Relaxed structures from a DFT study of interstitial Cr in GaAlAs2 (P-4m2)

They can include metastable forms and reference structures, such as a clean host or a free molecule. Learned potentials proposed many of the starting structures, and made any amorphous part.

A periodic cell (Al12As24CrGa12, charge +2, net moment 4 μB), relaxed in DD-RSH-CAM:
49
Lattice="-4.0142 -8.0284 -5.6691 4.0142 -8.0284 5.6691 -8.0284 4.0142 5.6691" pbc="T T T"
Al -2.012 -10.046 -2.831
Al -6.092 -6.048 -2.787
Al -2.004 -6.041 -2.729
As -2.026 -12.064 -1.455
As -6.014 -8.062 -1.436
As -2.002 -8.07 -1.409
As -5.992 -4.021 -1.443
As -2.002 -4.012 -1.407
Ga -0.073 -11.975 -0.005
Ga -4.017 -8.044 -0.011
Ga -0.001 -8.035 0.009
Ga -7.963 -4.116 -0.016
Ga -4.004 -4.034 0.011
Ga -0.001 -4.043 0.013
Ga -0.069 -0.104 -0.007
As -3.985 -10.058 1.394
As 0.003 -10.027 1.443
As -8.045 -6.078 1.424
As -3.987 -6.048 1.408
As 0.003 -6.042 1.426
As -0.004 -2.051 1.445
As -4.009 -2.028 1.416
As -0.032 -14.067 1.478
As -7.996 -2.032 1.47
Al -6.024 -10.056 2.686
Al -6.008 -5.957 2.737
Al 2.007 -10.062 2.841
Al -2.009 -10.05 2.826
Al -1.996 -6.033 2.827
Al -2.016 -2.031 2.832
Al -5.948 -2.031 2.879
As -6.021 -12.112 4.187
As -6.029 -7.998 4.185
As -1.983 -8.048 4.215
As 1.987 -8.044 4.217
As -6.03 -4.05 4.247
As -2.008 -4.035 4.22
As -6.034 -0.009 4.243
Cr -6.031 -10.052 5.6
Ga -3.948 -7.978 5.647
Ga -4 -4.034 5.636
Ga -0.013 -4.028 5.64
Ga -4.006 -0.028 5.637
Ga 0.002 -8.061 5.665
As -4.028 -6.014 7.093
As 0.019 -6.034 7.054
As -4.049 -2.031 7.056
Al -1.991 -6.125 8.408
Al -6.027 -2.026 8.491

A periodic cell (Al12As24CrGa12, charge +1, net moment 5 μB), relaxed in DD-RSH-CAM:
49
Lattice="-4.0142 -8.0284 -5.6691 4.0142 -8.0284 5.6691 -8.0284 4.0142 5.6691" pbc="T T T"
Al -6.106 -6.048 -2.787
Al -2.005 -6.04 -2.779
As -2.019 -12.064 -1.453
As -6.023 -8.062 -1.428
As -2.003 -8.06 -1.426
As -6.008 -4.024 -1.44
As -1.999 -4.019 -1.428
Ga -0.046 -12.018 -0.007
Ga -4.013 -8.046 -0.009
Ga 0 -8.038 0.001
Ga -7.991 -4.072 -0.011
Ga -4.004 -4.033 -0.007
Ga 0 -4.042 0.004
Ga -0.044 -0.064 -0.006
As -3.999 -10.058 1.4
As 0.003 -10.041 1.425
As -8.037 -6.055 1.416
As -3.998 -6.039 1.405
As 0.003 -6.041 1.424
As -3.996 -2.029 1.411
As 0.006 -2.04 1.428
As -0.076 -14.07 1.485
As -7.957 -2.025 1.474
Al -6.02 -10.056 2.754
Al -2.008 -10.055 2.819
Al -10.033 -6.035 2.831
Al -6.013 -5.961 2.768
Al -2.002 -6.037 2.825
Al -2.001 -2.028 2.828
Al -5.94 -2.026 2.878
As -6.022 -12.131 4.161
As -1.99 -8.05 4.214
As -6.027 -7.979 4.157
As 1.997 -8.048 4.216
As -6.02 -4.033 4.247
As -2.007 -4.035 4.222
As -6.022 -0.019 4.247
Ga -3.972 -8.015 5.644
Ga -0.006 -4.03 5.647
Cr -6.038 -10.053 5.656
Ga 0.004 -8.059 5.656
Ga -4.002 -4.037 5.652
Ga -4.011 -0.028 5.662
As -4.03 -6.037 7.078
As -0.005 -6.043 7.06
As -4.029 -2.035 7.071
Al -2.011 -6.118 8.437
Al -6.022 -6.044 8.498
Al -6.019 -2.027 8.491

A periodic cell (Al12As24CrGa12, charge -2, net moment 2 μB), relaxed in DD-RSH-CAM:
49
Lattice="-4.0142 -8.0284 -5.6691 4.0142 -8.0284 5.6691 -8.0284 4.0142 5.6691" pbc="T T T"
Al -1.994 -10.03 -2.814
Al -6.123 -6.036 -2.737
Al -2.047 -6.017 -2.747
As -1.996 -12.043 -1.432
As -6.043 -8.057 -1.401
As -1.998 -8.038 -1.412
As -6.019 -3.997 -1.433
As -1.985 -3.985 -1.426
Ga -3.997 -12.039 0.007
Ga -8.026 -8.041 0.047
Ga -4.006 -8.037 0.007
Ga -8 -4.025 0.002
Ga -3.988 -4.002 -0.02
Ga 0.015 -4.003 0.03
Ga -0.003 -0.025 0.032
As -4.019 -10.041 1.423
As 0.008 -10.041 1.423
As -8.045 -6.015 1.424
As -3.999 -6.007 1.392
As 0.011 -6.022 1.429
As -4.024 -2.008 1.415
As -8.026 -1.985 1.474
As 0.003 -2.009 1.451
As -0.124 -14.056 1.55
Al -6.017 -10.041 2.81
Al -2.003 -10.046 2.818
Al -2.001 -6.016 2.826
Al -6.002 -5.938 2.777
Al -2.015 -2.006 2.834
Al 2.02 -6.029 2.86
Al -5.987 -1.995 2.872
As -5.999 -7.932 4.121
As -6.015 -12.128 4.158
As -1.978 -8.04 4.199
As 2.026 -8.049 4.23
As -6.014 -4.005 4.241
As -1.998 -4.014 4.23
As -6.017 0 4.255
Ga -3.971 -8.002 5.617
Cr -6.122 -10.022 5.661
Ga -8.016 -8.016 5.671
Ga 0.029 -8.039 5.66
Ga -8.01 -4.02 5.689
Ga -3.99 -4.009 5.673
As -4.025 -6.029 7.062
As -0.015 -6.035 7.074
As -4.031 -2.023 7.103
Al -2.012 -6.088 8.457
Al -6.004 -6.024 8.49

A periodic cell (Al12As24CrGa12, charge -1, net moment 3 μB), relaxed in DD-RSH-CAM:
49
Lattice="-4.0142 -8.0284 -5.6691 4.0142 -8.0284 5.6691 -8.0284 4.0142 5.6691" pbc="T T T"
Al -1.995 -10.036 -2.815
Al -6.124 -6.029 -2.768
Al -2.022 -6.017 -2.797
As -1.977 -12.052 -1.425
As -6.027 -8.043 -1.408
As -2.002 -8.027 -1.427
As -6.014 -4.003 -1.423
As -2.001 -4.008 -1.424
Ga -3.99 -12.048 0
Ga -8.021 -8.038 0.031
Ga -4.002 -8.027 0.022
Ga 0.004 -8.017 0.02
Ga -8.006 -4.034 0.014
Ga -3.995 -4.012 0.017
Ga 0.011 -4.022 0.02
Ga 0 -12.012 0.065
Ga -0.012 -0.051 0.059
As -3.993 -10.044 1.405
As 0.004 -10.013 1.441
As -8.053 -6.024 1.419
As -4.002 -6.016 1.422
As 0.009 -6.02 1.435
As -4.007 -2.007 1.422
As -0.121 -14.055 1.514
As -7.993 -1.985 1.456
As 0.008 -2.037 1.453
Al -6.004 -10.039 2.749
Al -2.003 -10.041 2.828
Al 2.009 -10.042 2.84
Al -1.995 -6.015 2.833
Al -6.024 -5.943 2.77
Al -2.003 -2.007 2.838
Al -5.969 -2.002 2.869
As -6.011 -12.103 4.145
As -6.017 -7.957 4.125
As -1.987 -8.032 4.217
As 2.028 -8.038 4.244
As -6.023 -4.009 4.242
As -1.996 -4.015 4.236
As -6.016 0.002 4.245
Cr -6.109 -10.015 5.637
Ga -3.976 -7.986 5.646
Ga 0.024 -8.038 5.674
Ga -3.998 -4.013 5.671
As -4.047 -6.016 7.076
As -0.024 -6.03 7.075
As -4.033 -2.023 7.083
Al -2.03 -6.081 8.448
Al -6.005 -2.016 8.516

A periodic cell (Al12As24CrGa12, charge +3, net moment 3 μB), relaxed in DD-RSH-CAM:
49
Lattice="-4.0142 -8.0284 -5.6691 4.0142 -8.0284 5.6691 -8.0284 4.0142 5.6691" pbc="T T T"
Cr -4.029 -8.031 -2.862
Al -6.099 -5.941 -2.839
As -2.021 -12.073 -1.418
As -6.078 -8.027 -1.393
As -1.944 -8.028 -1.393
As -6.03 -3.991 -1.404
As -2.037 -3.988 -1.412
Ga -4.019 -12.032 0.006
Ga -8.037 -4.002 0
Ga -4.032 -4.022 0.01
Ga -4.016 -8.035 0.085
As -0.005 -13.974 1.409
As -4.011 -10.054 1.45
As -7.992 -6.012 1.422
As -4.005 -6.011 1.44
As 0.007 -2.083 1.402
As -8.008 -2.001 1.419
As -4.031 -2.005 1.417
As -0.005 -10.032 1.464
As 0.002 -6.035 1.465
Al -6.022 -10.031 2.828
Al -2.017 -10.022 2.85
Al -9.968 -6.094 2.821
Al -6.001 -6.039 2.839
Al -2.013 -6.037 2.846
Al -2.076 -2.087 2.834
Al -6.019 -2.017 2.829
Al -9.971 -1.937 2.824
As -6.006 -12.037 4.234
As -5.993 -8.042 4.244
As 1.981 -8.03 4.229
As -5.992 -4.024 4.222
As -6.031 0.015 4.206
As -2.001 -8.029 4.252
As -1.999 -4.043 4.258
Ga -8.014 -7.893 5.574
Ga -8.034 -0.141 5.578
Ga -3.996 -8.017 5.67
Ga -0.005 -8.03 5.663
Ga -7.906 -4.02 5.712
Ga -4.007 -4.031 5.66
Ga -4.134 -0.009 5.725
As -4.014 -6.021 7.092
As -0.023 -6.023 7.078
As -3.996 -2.028 7.086
Al -5.999 -6.016 8.489
Al -2.018 -5.999 8.482
Al -5.989 -2.016 8.487
Ga -4.019 -4.011 11.228

A periodic cell (Al12As24CrGa12, charge +4, net moment 4 μB), relaxed in DD-RSH-CAM:
49
Lattice="-4.0142 -8.0284 -5.6691 4.0142 -8.0284 5.6691 -8.0284 4.0142 5.6691" pbc="T T T"
Al -6.117 -6.007 -2.816
Al -2.004 -6.002 -2.753
As -2.028 -12.017 -1.444
As -6.006 -8.018 -1.438
As -1.996 -8.024 -1.404
As -5.981 -3.991 -1.443
As -1.99 -3.982 -1.401
Ga -0.08 -11.912 -0.018
Ga -4.012 -8.008 -0.03
Ga -7.955 -4.087 -0.044
Ga -3.995 -4.006 -0.011
Ga -0.079 -0.074 -0.01
As -4 -10.013 1.411
As -8.04 -6.035 1.427
As -3.999 -6.013 1.425
As 0.006 -6 1.445
As -3.999 -1.993 1.416
As -0.04 -14.024 1.465
As -0.002 -9.979 1.461
As -7.967 -1.99 1.456
As 0.005 -2.021 1.452
Al -6.029 -10.011 2.714
Al -2.019 -10.006 2.819
Al 2.003 -10.023 2.835
Al -10.032 -5.99 2.821
Al -2 -5.992 2.815
Al -6.017 -5.904 2.751
Al -2.009 -1.995 2.813
Al -5.934 -1.995 2.864
As -6.018 -12.084 4.196
As -1.986 -8.003 4.229
As 1.987 -8.004 4.229
As -6.027 -7.943 4.202
As -2.013 -3.991 4.235
As -6.03 -3.993 4.265
As -6.023 0.012 4.256
Ga -3.944 -7.924 5.642
Ga -4.003 -3.988 5.629
Ga -0.014 -3.977 5.627
Ga -3.996 0.009 5.621
Cr -6.042 -10.016 5.651
Ga 0.001 -8.016 5.65
Ga -8.027 -3.977 5.665
Ga -8.016 0.001 5.662
As -4.04 -5.97 7.104
As -0.014 -5.988 7.064
As -4.038 -1.986 7.071
Al -2.015 -6.099 8.422
Al -6.014 -1.983 8.482

A periodic cell (Al12As24CrGa12, net moment 4 μB), relaxed in DD-RSH-CAM:
49
Lattice="-4.0142 -8.0284 -5.6691 4.0142 -8.0284 5.6691 -8.0284 4.0142 5.6691" pbc="T T T"
Al -1.991 -10.045 -2.804
Al -6.127 -6.042 -2.764
Al -2.027 -6.032 -2.779
As -1.944 -12.059 -1.412
As -6.034 -8.039 -1.39
As -2.014 -8.038 -1.41
As -6.006 -4.001 -1.432
As -1.98 -4.008 -1.431
Ga -3.974 -12.045 -0.021
Ga -8.019 -8.042 0.042
Ga -4.02 -8.028 0.026
Ga -0.016 -8.021 0.015
Ga -8.009 -4.043 -0.019
Ga -3.977 -4.004 -0.004
Ga -0.073 -0.075 0.039
As -3.986 -10.048 1.408
As -0.003 -10.001 1.445
As -8.051 -6.013 1.418
As -3.997 -6.006 1.412
As 0.015 -6.031 1.437
As -4 -2.009 1.43
As -0.121 -14.122 1.525
As -7.993 -2.01 1.462
As 0.016 -2.039 1.46
Al -6.008 -10.012 2.735
Al -2.007 -10.021 2.837
Al 2.004 -10.046 2.831
Al -1.996 -6.019 2.829
Al -6.019 -5.935 2.756
Al -1.997 -1.994 2.844
Al 2.02 -6.033 2.853
Al -5.971 -1.984 2.871
As -5.982 -7.942 4.096
As -6.045 -12.088 4.173
As -1.987 -8.023 4.231
As 1.992 -8.045 4.24
As -6.039 -4 4.239
As -1.99 -4.015 4.23
As -6.005 0.014 4.253
Cr -6.117 -9.974 5.643
Ga -3.973 -7.987 5.648
Ga -4.008 -4.018 5.64
Ga -7.978 -7.995 5.739
Ga 0.004 -8.041 5.684
Ga -8.001 -0.016 5.692
As -4.042 -6.005 7.078
As -0.021 -6.022 7.074
As -4.039 -2.041 7.084
Al -2.026 -6.076 8.453
